Relaxed structures: Cmc21 Bi2SiO5(100) on Pnma LaInO3(110)

2 cells of Bi2SiO5(100) on 1 of LaInO3(110), with [010] along [001]; the film is strained by +4.7% and −4.5% in the plane and −0.6% along its normal. The learned potential PET-MAD placed the film on the substrate, for up to three pairs of terminations. DFT then relaxed up to 6 Å on each side of the interface, with the rest of the substrate held and the rest of the film rigid, and the same atoms of each slab alone.

The interface (24 Bi, 16 In, 16 La, 108 O and 12 Si atoms), relaxed in r2SCAN+rVV10:
176
Lattice="5.7234 0 0 0 10.1474 0 0 0 56" pbc="T T F"
O 0.668 5.764 6.863
La 2.809 5.466 7.286
O 3.663 7.589 7.359
O 4.089 3.306 7.47
In 5.558 7.076 8.141
In 2.741 2.126 8.348
O 1.356 0.714 8.666
La 2.848 8.905 9.123
O 1.981 3.936 9.162
O 4.513 5.686 9.427
O 1.663 6.863 9.441
La 5.44 3.558 9.478
O 5.189 8.66 9.544
O 4.035 1.358 9.852
In 0.092 0.33 10.479
In 2.763 5.366 10.604
O 1.777 9.391 11.244
O 0.679 2.157 11.447
La 0.077 7.258 11.492
O 3.948 3.884 11.692
O 1.099 5.121 11.887
La 2.974 1.727 12.03
O 3.492 6.892 11.963
O 4.627 9.796 12.255
In 0 3.621 12.948
In 2.862 8.694 12.948
O 1.121 7.602 13.614
O 2.208 0.373 13.933
La 2.772 5.474 13.894
O 4.603 2.17 14.11
O 1.741 3.333 14.195
La 5.634 0.028 14.41
O 5.069 5.13 14.371
O 3.982 8.048 14.691
In 2.862 1.882 15.356
In 0 6.955 15.356
O 1.741 5.863 16.022
La 0.089 3.735 16.302
O 0.654 8.781 16.341
O 3.982 0.431 16.518
O 1.121 1.594 16.603
O 3.516 3.391 16.779
La 2.951 8.437 16.818
O 4.603 6.309 17.099
In 0 0.143 17.764
In 2.862 5.217 17.764
O 1.121 4.124 18.43
La 2.772 1.997 18.71
O 2.208 7.042 18.749
O 4.603 8.839 18.926
O 1.741 10.002 19.011
O 5.069 1.652 19.188
La 5.634 6.698 19.226
O 3.982 4.57 19.507
In 0 3.478 20.172
In 2.862 8.551 20.172
O 1.727 2.355 20.832
La 0.096 0.275 21.131
O 0.661 5.274 21.14
O 4.017 7.119 21.324
O 1.124 8.287 21.388
La 2.977 4.972 21.661
O 3.502 10.045 21.669
O 4.602 2.814 21.913
In 0.046 6.793 22.523
In 2.855 1.732 22.562
O 0.992 0.901 23.317
O 2.302 3.522 23.56
O 1.848 6.438 23.628
La 2.914 8.587 23.6
O 4.633 5.361 23.732
O 5.214 8.345 23.933
La 5.698 3.254 24.042
O 3.938 1.011 24.392
In 2.907 4.959 25.04
In 0.078 10.086 24.991
O 1.873 9.278 25.6
La 0.579 6.992 25.763
O 0.974 4.451 25.879
O 3.014 6.71 26.144
O 4.002 3.502 26.158
Bi 3.28 1.422 26.36
O 5.379 1.283 26.638
O 4.946 8.776 26.867
O 5.462 6.141 27.658
Bi 5.464 4.029 27.78
Bi 3.744 7.265 28.09
Bi 0.091 10.045 28.462
O 3.625 4.928 28.97
O 3.73 10.096 29.031
O 5.617 2.039 29.442
O 5.627 8.049 29.595
O 1.634 6.032 30.233
O 1.946 3.477 30.377
Si 2.812 4.866 30.368
Si 3.09 9.947 30.526
Si 0.93 2.238 30.646
Si 0.991 7.479 30.634
O 2.308 8.499 30.605
O 1.878 0.891 30.683
O 3.648 5.026 31.74
O 4.053 10.089 31.8
O 0.258 2.418 32.098
O 0.385 7.414 32.125
Bi 3.7 2.165 33.017
Bi 0.487 4.711 33.041
Bi 3.7 7.238 33.017
Bi 0.487 9.785 33.041
O 2.14 0.996 34.284
O 4.998 0.994 34.341
O 2.018 3.534 34.289
O 4.878 3.533 34.338
O 2.14 6.07 34.284
O 4.998 6.068 34.341
O 2.018 8.608 34.289
O 4.878 8.607 34.338
Bi 0.834 2.168 35.604
Bi 3.348 4.712 35.586
Bi 0.834 7.242 35.604
Bi 3.348 9.786 35.586
O 3.09 2.474 36.694
O 1.06 5.019 36.693
O 3.09 7.548 36.694
O 1.06 10.093 36.693
O 4.754 0.947 38.077
Si 3.908 2.36 38.076
O 5.129 3.477 38.077
Si 0.241 4.893 38.074
O 4.754 6.02 38.077
Si 3.908 7.433 38.076
O 5.129 8.55 38.077
Si 0.241 9.966 38.074
O 3.088 2.475 39.458
O 1.066 5.019 39.453
O 3.088 7.549 39.458
O 1.066 10.093 39.453
Bi 0.838 2.165 40.542
Bi 0.838 7.238 40.542
Bi 3.349 4.711 40.566
Bi 3.349 9.785 40.566
O 5.002 0.996 41.809
O 4.879 3.534 41.814
O 5.002 6.07 41.809
O 4.879 8.608 41.814
O 2.136 0.994 41.865
O 2.017 3.533 41.863
O 2.136 6.068 41.865
O 2.017 8.607 41.863
Bi 3.696 2.168 43.128
Bi 0.486 4.712 43.11
Bi 3.696 7.242 43.128
Bi 0.486 9.786 43.11
O 0.493 2.39 44.121
O 3.613 4.941 44.128
O 0.493 7.463 44.121
O 3.613 10.015 44.128
Si 1.039 2.321 45.639
Si 3.064 4.859 45.642
Si 1.039 7.394 45.639
Si 3.064 9.933 45.642
O 1.814 0.874 45.895
O 2.288 3.41 45.883
O 1.814 5.948 45.895
O 2.288 8.483 45.883
O 4.243 0.062 46.711
O 5.577 2.603 46.7
O 4.243 5.136 46.711
O 5.577 7.677 46.7
Bi 3.874 2.008 48.178
Bi 0.237 4.544 48.17
Bi 3.874 7.082 48.178
Bi 0.237 9.617 48.17
O 5.511 1.252 49.127
O 4.329 3.79 49.131
O 5.511 6.325 49.127
O 4.329 8.864 49.131

The strained slab of Cmc21 Bi2SiO5(100) alone (24 Bi, 60 O and 12 Si atoms), relaxed in r2SCAN+rVV10:
96
Lattice="5.7234 0 0 0 10.1474 0 0 0 35.84" pbc="T T F"
O 5.241 1.29 6.737
O 4.899 5.774 6.79
Bi 3.219 1.022 6.873
O 4.62 8.866 6.982
O 3.183 3.008 7.349
Bi 5.121 3.82 7.72
Bi 3.996 7.1 7.996
Bi 0.109 10.034 8.253
O 3.738 0.21 9.034
O 0.128 2.102 9.3
O 0.035 7.67 9.257
O 4.172 4.886 9.372
O 1.907 5.968 10.247
O 2.287 8.514 10.337
O 2.196 3.409 10.477
Si 3.046 4.799 10.526
Si 1.083 7.367 10.465
Si 3.062 9.952 10.481
Si 1.033 2.273 10.604
O 1.856 0.857 10.772
O 4.066 9.967 11.723
O 0.41 7.428 11.926
O 0.23 2.484 11.987
O 3.71 4.965 11.989
Bi 3.716 2.15 12.982
Bi 0.503 4.696 13.006
Bi 3.716 7.223 12.982
Bi 0.503 9.77 13.006
O 2.156 0.981 14.249
O 2.156 6.055 14.249
O 5.014 0.979 14.306
O 2.034 3.519 14.254
O 4.894 3.518 14.303
O 5.014 6.053 14.306
O 2.034 8.593 14.254
O 4.894 8.592 14.303
Bi 0.85 2.153 15.569
Bi 3.364 4.697 15.55
Bi 0.85 7.227 15.569
Bi 3.364 9.771 15.55
O 3.106 2.459 16.659
O 1.076 5.005 16.657
O 3.106 7.533 16.659
O 1.076 10.078 16.657
O 4.77 0.932 18.042
Si 3.924 2.345 18.041
O 5.145 3.462 18.042
Si 0.257 4.878 18.039
O 4.77 6.005 18.042
Si 3.924 7.418 18.041
O 5.145 8.535 18.042
Si 0.257 9.951 18.039
O 3.104 2.461 19.423
O 1.082 5.005 19.418
O 3.104 7.534 19.423
O 1.082 10.078 19.418
Bi 0.854 2.15 20.507
Bi 3.365 4.696 20.531
Bi 0.854 7.223 20.507
Bi 3.365 9.77 20.531
O 2.152 0.979 21.83
O 5.018 0.981 21.774
O 2.033 3.518 21.828
O 4.895 3.519 21.779
O 2.152 6.053 21.83
O 5.018 6.055 21.774
O 2.033 8.592 21.828
O 4.895 8.593 21.779
Bi 3.712 2.153 23.093
Bi 0.502 4.697 23.075
Bi 3.712 7.227 23.093
Bi 0.502 9.771 23.075
O 0.509 2.375 24.086
O 3.629 4.926 24.092
O 0.509 7.448 24.086
O 3.629 10 24.092
Si 1.055 2.306 25.604
Si 3.08 4.844 25.607
Si 1.055 7.38 25.604
Si 3.08 9.918 25.607
O 2.304 3.395 25.848
O 2.304 8.469 25.848
O 1.83 0.859 25.86
O 1.83 5.933 25.86
O 4.259 0.047 26.676
O 5.593 2.588 26.665
O 4.259 5.121 26.676
O 5.593 7.662 26.665
Bi 3.89 1.993 28.143
Bi 0.253 4.529 28.134
Bi 3.89 7.067 28.143
Bi 0.253 9.602 28.134
O 5.527 1.237 29.091
O 4.345 3.775 29.096
O 5.527 6.311 29.091
O 4.345 8.849 29.096

The interface (24 Bi, 16 In, 16 La, 108 O and 12 Si atoms), relaxed in r2SCAN+rVV10:
176
Lattice="5.7234 0 0 0 10.1474 0 0 0 56" pbc="T T F"
La 5.609 0.498 6.873
O 0.737 8.513 7.044
O 3.375 0.249 7.147
O 4.89 2.654 7.479
In 2.994 2.065 8.205
In 0.007 7.11 8.248
O 1.124 0.946 8.784
La 2.651 9.033 9.009
O 2.217 3.757 9.091
O 4.752 5.682 9.293
La 5.673 3.448 9.531
O 1.713 6.885 9.461
O 4.955 8.644 9.537
O 3.942 1.289 9.94
In 2.879 5.358 10.381
In 5.693 0.265 10.578
O 1.721 9.359 11.179
O 0.633 2.089 11.509
La 0.08 7.17 11.486
O 4.004 3.936 11.618
O 1.165 5.04 11.741
O 3.497 6.851 11.908
La 2.934 1.807 12
O 4.604 9.766 12.29
In 0 3.621 12.899
In 2.862 8.694 12.899
O 1.121 7.602 13.564
La 2.772 5.474 13.845
O 2.208 0.373 13.884
O 4.603 2.17 14.061
O 1.741 3.333 14.145
O 5.069 5.13 14.322
La 5.634 0.028 14.361
O 3.982 8.048 14.641
In 2.862 1.882 15.307
In 0 6.955 15.307
O 1.741 5.863 15.972
La 0.089 3.735 16.253
O 0.654 8.781 16.292
O 3.982 0.431 16.469
O 1.121 1.594 16.553
O 3.516 3.391 16.73
La 2.951 8.437 16.769
O 4.603 6.309 17.05
In 0 0.143 17.715
In 2.862 5.217 17.715
O 1.121 4.124 18.38
La 2.772 1.997 18.661
O 2.208 7.042 18.7
O 4.603 8.839 18.877
O 1.741 10.002 18.962
O 5.069 1.652 19.138
La 5.634 6.698 19.177
O 3.982 4.57 19.458
In 0 3.478 20.123
In 2.862 8.551 20.123
O 1.626 2.278 20.843
La 0.118 0.163 21.208
O 0.651 5.289 21.152
O 4.023 7.169 21.324
O 1.155 8.234 21.317
O 3.519 10.076 21.467
La 2.984 5.055 21.626
O 4.522 3.086 21.838
In 2.951 1.781 22.359
In 0.065 6.813 22.605
La 2.969 8.601 23.421
O 1.589 0.498 23.548
O 1.904 6.471 23.596
O 5.29 8.615 23.562
O 2.253 3.465 23.74
O 4.51 5.511 23.719
O 4.42 1.272 23.827
La 5.589 3.398 24.036
In 2.8 5.278 25.034
In 5.688 10.066 24.985
La 2.739 1.633 25.484
O 3.778 9.479 25.795
O 0.319 1.799 25.962
O 4.145 3.874 25.955
O 2.174 6.946 26.611
O 1.663 4.391 26.683
O 1.268 9.697 26.746
Bi 2.907 8.721 27.585
O 2.642 1.897 27.768
Bi 3.354 3.851 27.936
Bi 0.7 6.012 27.866
Bi 0.629 1.212 28.17
O 0.379 7.949 29.086
O 0.358 3.357 29.17
O 2.312 5.73 29.238
O 2.155 0.198 29.561
O 4.002 2.179 30.339
O 4.63 9.826 30.337
Si 5.31 8.315 30.44
Si 5.201 3.323 30.525
Si 3.313 0.671 30.572
O 4.368 4.758 30.564
Si 3.183 5.905 30.603
O 3.964 7.33 30.551
O 0.373 8.208 31.85
O 0.268 3.13 31.911
O 2.368 5.73 31.966
O 2.761 0.654 32.09
Bi 0.113 0.862 33.03
Bi 2.623 3.409 33.006
Bi 0.113 5.936 33.03
Bi 2.623 8.482 33.006
O 1.445 2.041 34.326
O 4.306 2.039 34.277
O 1.325 4.579 34.329
O 4.183 4.577 34.273
O 1.445 7.114 34.326
O 4.306 7.113 34.277
O 1.325 9.653 34.329
O 4.183 9.651 34.273
Bi 2.975 0.861 35.574
Bi 5.489 3.405 35.592
Bi 2.975 5.935 35.574
Bi 5.489 8.479 35.592
O 5.263 0.554 36.681
O 3.233 3.1 36.682
O 5.263 5.628 36.681
O 3.233 8.173 36.682
Si 0.358 0.681 38.062
O 1.194 2.097 38.065
Si 2.415 3.214 38.064
O 1.569 4.627 38.066
Si 0.358 5.755 38.062
O 1.194 7.171 38.065
Si 2.415 8.288 38.064
O 1.569 9.7 38.066
O 5.257 0.554 39.441
O 3.235 3.098 39.446
O 5.257 5.628 39.441
O 3.235 8.172 39.446
Bi 5.485 3.409 40.53
Bi 5.485 8.482 40.53
Bi 2.974 0.862 40.554
Bi 2.974 5.936 40.554
O 1.444 2.039 41.802
O 1.321 4.577 41.797
O 1.444 7.113 41.802
O 1.321 9.651 41.797
O 4.306 2.041 41.851
O 4.187 4.579 41.854
O 4.306 7.114 41.851
O 4.187 9.653 41.854
Bi 0.113 0.861 43.098
Bi 2.627 3.405 43.117
Bi 0.113 5.935 43.098
Bi 2.627 8.479 43.117
O 2.71 0.632 44.116
O 0.107 3.184 44.11
O 2.71 5.706 44.116
O 0.107 8.258 44.11
Si 3.26 0.714 45.63
Si 5.284 3.253 45.627
Si 3.26 5.788 45.63
Si 5.284 8.326 45.627
O 4.035 2.164 45.872
O 4.509 4.699 45.883
O 4.035 7.237 45.872
O 4.509 9.773 45.883
O 2.08 0.438 46.699
O 0.746 2.97 46.688
O 2.08 5.511 46.699
O 0.746 8.044 46.688
Bi 0.363 1.03 48.158
Bi 2.449 3.565 48.166
Bi 0.363 6.103 48.158
Bi 2.449 8.639 48.166
O 1.994 1.783 49.12
O 0.813 4.322 49.115
O 1.994 6.857 49.12
O 0.813 9.395 49.115
